Relaxed surfaces of MgZn2Se3 (Cc)

Miller indices refer to the conventional cell with roughly a = 7.1 Å, b = 12.4 Å, c = 7.1 Å, beta = 109.4°. A slab's termination, or an adsorbate's site, needn't be the most stable one. Unless it was free, the lattice is the bulk crystal's, which may come from another functional.

A (010) slab (4 Mg, 12 Se and 8 Zn atoms), relaxed in r2SCAN with the first 8 atoms held:
24
Lattice="7.0423 0 0 -2.3345 6.6536 0 0 0 24.6713" pbc="T T F"
Zn 3.519 0.013 11.317
Se -1.156 5.895 11.311
Se 3.475 2.462 11.392
Mg -1.168 3.327 11.351
Zn 0.001 0.004 13.329
Se 2.394 5.798 13.28
Se 0.041 2.471 13.446
Zn 2.355 3.331 13.397
Se 3.508 2.504 7.039
Se -1.206 5.856 7.176
Zn 3.217 0.242 7.745
Zn 5.547 3.538 7.708
Se -0.017 2.444 9.241
Mg 2.38 3.31 9.189
Zn -2.297 6.635 9.214
Se 2.389 5.875 9.313
Se -1.175 5.764 15.302
Se 3.555 2.561 15.406
Mg 1.216 6.641 15.442
Zn -1.121 3.308 15.487
Zn 2.033 3.605 16.956
Mg 6.783 0.206 17.062
Se -0.055 2.649 17.572
Se 2.242 5.858 17.642

A (010) slab (4 Mg, 12 Se and 8 Zn atoms), relaxed in r2SCAN:
24
Lattice="7.0423 0 0 -2.3345 6.6536 0 0 0 24.5434" pbc="T T F"
Se -0.005 2.592 7.01
Se 2.265 5.81 7.06
Mg 6.808 0.181 7.648
Zn 2.072 3.526 7.676
Zn -1.083 3.278 9.073
Zn 1.264 6.596 9.127
Se 3.626 2.43 9.151
Se -1.05 5.738 9.335
Se 0.022 2.411 11.138
Se 2.428 5.85 11.211
Mg 2.43 3.271 11.277
Zn -2.262 6.612 11.316
Zn 1.259 6.612 13.227
Mg -1.092 3.271 13.267
Se -1.093 5.85 13.332
Se 3.543 2.411 13.406
Se 2.471 5.738 15.208
Se 0.105 2.43 15.392
Zn -2.257 6.596 15.417
Zn 2.438 3.278 15.471
Mg 3.286 0.181 16.896
Zn 5.594 3.526 16.868
Se 3.517 2.592 17.533
Se -1.256 5.81 17.484

A (101) slab (10 Mg, 30 Se and 20 Zn atoms), relaxed in r2SCAN with the first 12 atoms held:
60
Lattice="11.4977 0 0 0 12.2391 0 0 0 22.5907" pbc="T T F"
Se 1.404 1.089 11.235
Se 7.153 5.031 11.235
Zn 5.736 3.026 11.296
Zn 11.485 3.094 11.296
Zn 11.478 7.134 11.301
Mg 5.737 7.168 11.292
Se 1.469 9.096 11.293
Se 7.218 9.262 11.293
Zn 5.729 11.225 11.301
Mg 11.486 11.191 11.292
Se 7.138 1.008 11.355
Se 1.389 5.112 11.355
Se 7.224 1.095 7.005
Se 1.475 5.025 7.005
Se 1.512 1.033 7.137
Se 7.261 5.086 7.137
Se 7.322 9.086 7.099
Se 1.573 9.273 7.099
Mg 0.305 7.157 7.591
Mg 6.054 11.201 7.591
Zn 0.382 3.053 7.722
Zn 6.13 3.066 7.722
Zn 6.158 7.113 7.718
Zn 0.409 11.245 7.718
Zn 2.824 1.012 9.195
Mg 8.574 1.045 9.166
Mg 2.825 5.075 9.166
Zn 8.573 5.107 9.195
Se 4.267 7.199 9.192
Zn 2.82 9.206 9.19
Zn 8.568 9.152 9.19
Se 10.016 11.16 9.192
Se 4.312 2.987 9.289
Se 10.061 3.132 9.289
Se 9.981 7.134 9.336
Se 4.232 11.224 9.336
Se 10.055 2.993 13.298
Se 4.306 3.127 13.298
Se 10.014 7.203 13.271
Se 4.265 11.155 13.271
Mg 2.826 1.031 13.399
Zn 8.555 1.028 13.429
Zn 2.806 5.092 13.429
Mg 8.575 5.088 13.399
Se 4.221 7.13 13.383
Zn 2.816 9.166 13.402
Zn 8.564 9.193 13.402
Se 9.97 11.229 13.383
Zn 0.371 3.007 14.869
Zn 6.12 3.112 14.869
Zn 6.094 7.108 14.889
Zn 0.345 11.251 14.889
Mg 0.38 7.151 14.954
Mg 6.129 11.208 14.954
Se 7.28 1.131 15.497
Se 1.531 4.989 15.497
Se 7.311 9.066 15.484
Se 1.563 9.293 15.484
Se 1.444 1.007 15.554
Se 7.193 5.112 15.554

A (33-1) slab (12 Mg, 36 Se and 24 Zn atoms), relaxed in r2SCAN with the first 24 atoms held:
72
Lattice="7.0625 0 0 -0.0283 19.9356 0 0 0 24.6387" pbc="T T F"
Se 4.459 2.468 11.245
Se 6.788 5.791 11.233
Zn 4.43 0.004 11.289
Zn 6.769 3.327 11.284
Zn 2.028 6.649 11.277
Se 1.962 9.118 11.286
Mg 4.38 9.975 11.283
Se 4.334 12.525 11.275
Mg 6.779 13.297 11.311
Se 6.803 15.848 11.344
Zn 2.072 16.617 11.311
Se 2.092 19.086 11.369
Zn 0.864 0.009 13.314
Se 0.798 2.478 13.322
Mg 3.216 3.334 13.32
Se 3.17 5.885 13.312
Mg 5.615 6.657 13.348
Zn 0.908 9.977 13.348
Zn 3.238 13.299 13.326
Se 3.267 15.764 13.282
Zn 5.577 16.622 13.32
Se 5.596 19.086 13.27
Se 5.639 9.208 13.381
Se 0.928 12.446 13.405
Se 6.61 5.937 7.041
Se 6.74 15.761 7.034
Se 1.971 19.06 7.047
Se 4.19 2.5 7.095
Se 2.052 9.306 7.103
Se 4.379 12.537 7.146
Mg 6.409 3.532 7.643
Mg 1.782 6.88 7.643
Zn 4.007 0.209 7.704
Zn 4.14 10.241 7.735
Zn 6.484 13.498 7.717
Zn 1.716 16.784 7.701
Zn 3.285 3.299 9.212
Zn 5.634 6.621 9.158
Se 5.652 9.106 9.22
Zn 0.923 9.945 9.158
Se 0.926 12.413 9.233
Zn 3.238 13.271 9.172
Mg 5.588 16.583 9.166
Mg 0.896 19.905 9.211
Se 0.941 2.526 9.319
Se 3.306 5.782 9.338
Se 3.17 15.737 9.289
Se 5.51 19.139 9.251
Se 2.11 9.115 15.309
Se 4.46 12.421 15.298
Se 6.731 15.739 15.317
Se 2.028 19.177 15.316
Se 4.485 2.562 15.408
Se 6.829 5.794 15.429
Zn 2.095 6.65 15.421
Zn 4.441 9.944 15.424
Zn 6.788 13.256 15.449
Mg 2.08 16.624 15.442
Mg 4.497 0.006 15.461
Zn 6.833 3.322 15.451
Zn 0.594 0.262 16.907
Zn 2.912 3.583 16.896
Zn 5.234 6.845 16.891
Zn 5.327 16.854 16.915
Mg 0.53 10.178 16.969
Mg 2.977 13.52 17.028
Se 0.847 2.559 17.5
Se 3.144 5.877 17.486
Se 5.385 9.133 17.52
Se 0.718 12.591 17.566
Se 3.254 15.934 17.596
Se 5.625 19.123 17.586

A (13-3) slab (12 Mg, 36 Se and 24 Zn atoms), relaxed in r2SCAN with the first 24 atoms held:
72
Lattice="12.2197 0 0 -4.0723 11.533 0 0 0 24.6444" pbc="T T F"
Se 4.556 7.93 11.229
Se 0.594 2.136 11.319
Se 8.605 2.112 11.297
Se 4.625 2.261 11.298
Zn 2.574 3.603 11.303
Zn 6.66 3.635 11.325
Mg 10.699 3.594 11.293
Se 8.729 7.885 11.307
Zn -1.52 9.353 11.292
Zn 2.581 9.378 11.309
Mg 6.654 9.4 11.322
Se 0.542 7.997 11.38
Zn 0.549 0.731 13.344
Zn 8.668 0.706 13.326
Se 2.501 4.999 13.332
Se -1.479 5.147 13.333
Mg 4.595 6.48 13.328
Zn 8.691 6.489 13.338
Se -1.547 10.816 13.264
Se 2.625 10.771 13.342
Mg 4.623 0.754 13.356
Se 6.71 5.022 13.354
Zn 0.556 6.521 13.36
Se 6.658 10.883 13.415
Se 4.527 2.125 7.011
Se 8.738 2.022 7.111
Se 4.507 7.775 7.101
Se 8.743 7.792 7.113
Se 0.531 7.961 7.066
Se 0.548 2.084 7.172
Mg 6.643 3.308 7.623
Mg 6.621 9.023 7.619
Zn 2.563 3.224 7.744
Zn 10.723 3.169 7.73
Zn -1.51 8.979 7.729
Zn 2.562 8.986 7.748
Zn 0.535 0.779 9.232
Mg 4.58 0.758 9.161
Zn 8.678 0.769 9.198
Se -1.559 5.061 9.205
Zn 4.593 6.517 9.184
Zn 8.679 6.543 9.202
Mg 0.528 6.553 9.199
Se 2.605 5.043 9.31
Se -1.577 10.794 9.298
Se 2.62 10.819 9.3
Se 6.647 10.924 9.272
Se 6.648 5.143 9.355
Se 0.594 2.159 15.345
Se 8.643 2.193 15.293
Se 8.617 7.935 15.329
Se 4.622 2.268 15.433
Zn 2.56 3.651 15.447
Se 0.617 7.937 15.356
Se 4.635 8.038 15.389
Mg -1.497 9.4 15.441
Zn 2.594 9.424 15.444
Zn 6.676 3.664 15.451
Mg 10.732 3.673 15.459
Zn 6.663 9.455 15.469
Zn 0.592 0.34 16.909
Zn 4.593 0.381 16.924
Zn 0.538 6.114 16.912
Zn 8.7 6.121 16.898
Mg 8.687 0.335 16.982
Mg 4.624 6.131 17.04
Se 2.489 4.911 17.529
Se 6.758 4.911 17.539
Se 2.474 10.689 17.52
Se -1.495 5.086 17.59
Se 6.765 10.707 17.551
Se -1.473 10.807 17.579
